Relaxed crystal structures

Pt2BiSb3 (R-3), relaxed in r2SCAN:
{"group": "R-3", "cell": {"a": 9.377, "c": 11.181}, "sites": [["Pt", "3a", 0, 0, 0], ["Pt", "9e", 0.5, 0, 0], ["Bi", "6c", 0, 0, 0.3694], ["Sb", "18f", 0.2498, -0.0019, 0.876]]}

Pt4Bi3Sb5 (R3), relaxed in PBEsol:
{"group": "R3", "cell": {"a": 9.217, "c": 11.514}, "sites": [["Pt", "3a", 0, 0, 0.99], ["Pt", "9b", 0.1766, 0.8422, 0.3338], ["Sb", "3a", 0, 0, 0.375], ["Sb", "3a", 0, 0, 0.6237], ["Sb", "9b", 0.2506, 0.004, 0.8732], ["Bi", "9b", 0.747, 0.9943, 0.1234]]}

Pt4Bi3Sb5 (R3), relaxed in r2SCAN:
{"group": "R3", "cell": {"a": 9.29, "c": 11.568}, "sites": [["Pt", "3a", 0, 0, 0.99], ["Pt", "9b", 0.1766, 0.842, 0.334], ["Sb", "3a", 0, 0, 0.3758], ["Sb", "3a", 0, 0, 0.6231], ["Sb", "9b", 0.2499, 0.0025, 0.8733], ["Bi", "9b", 0.7476, 0.9958, 0.1236]]}

Pt4Bi3Sb5 (P1), relaxed in r2SCAN:
{"group": "P1", "cell": {"a": 6.605, "b": 6.606, "c": 6.608, "alpha": 89.44, "beta": 89.44, "gamma": 89.37}, "sites": [["Pt", "1a", 0.984, 0.01, 0.997], ["Pt", "1a", 0.5081, 0.0001, 0.4956], ["Pt", "1a", 0.9941, 0.4897, 0.4954], ["Pt", "1a", 0.5076, 0.5081, 0.0061], ["Sb", "1a", 0.3767, 0.3758, 0.3768], ["Sb", "1a", 0.6237, 0.6233, 0.6246], ["Bi", "1a", 0.1224, 0.6293, 0.8721], ["Sb", "1a", 0.6253, 0.875, 0.1275], ["Sb", "1a", 0.8681, 0.1264, 0.6264], ["Sb", "1a", 0.8708, 0.3753, 0.129], ["Bi", "1a", 0.3714, 0.1317, 0.8751], ["Bi", "1a", 0.1246, 0.8741, 0.3721]]}

Pt4Bi3Sb5 (Pm), relaxed in r2SCAN:
{"group": "Pm", "cell": {"a": 6.613, "b": 8.29, "c": 5.461, "beta": 90.64}, "sites": [["Pt", "1a", 0, 0, 0.985], ["Pt", "1b", 0.0113, 0.5, 0.9947], ["Pt", "2c", 0.4995, 0.2551, 0.5155], ["Bi", "1a", 0.3722, 0, 0.2165], ["Sb", "1a", 0.6346, 0, 0.7816], ["Sb", "1b", 0.3746, 0.5, 0.2225], ["Sb", "1b", 0.6366, 0.5, 0.7985], ["Bi", "2c", 0.8715, 0.2504, 0.2885], ["Sb", "2c", 0.1391, 0.2506, 0.7226]]}

Pt4Bi3Sb5 (P-1), relaxed in r2SCAN:
{"group": "P-1", "cell": {"a": 6.619, "b": 6.692, "c": 13.23, "alpha": 90.07, "beta": 90.54, "gamma": 90.41}, "sites": [["Pt", "2i", 0.9906, 0.1713, 0.1367], ["Pt", "2i", 0.5015, 0.8239, 0.6331], ["Pt", "2i", 0.0132, 0.6675, 0.3711], ["Pt", "2i", 0.4875, 0.3279, 0.864], ["Sb", "2i", 0.8785, 0.5439, 0.1878], ["Sb", "2i", 0.6228, 0.4557, 0.6852], ["Sb", "2i", 0.124, 0.0474, 0.3189], ["Sb", "2i", 0.3745, 0.955, 0.8133], ["Bi", "2i", 0.1376, 0.807, 0.0668], ["Bi", "2i", 0.3613, 0.193, 0.5655], ["Sb", "2i", 0.8664, 0.3088, 0.4324], ["Bi", "2i", 0.637, 0.6938, 0.9338]]}
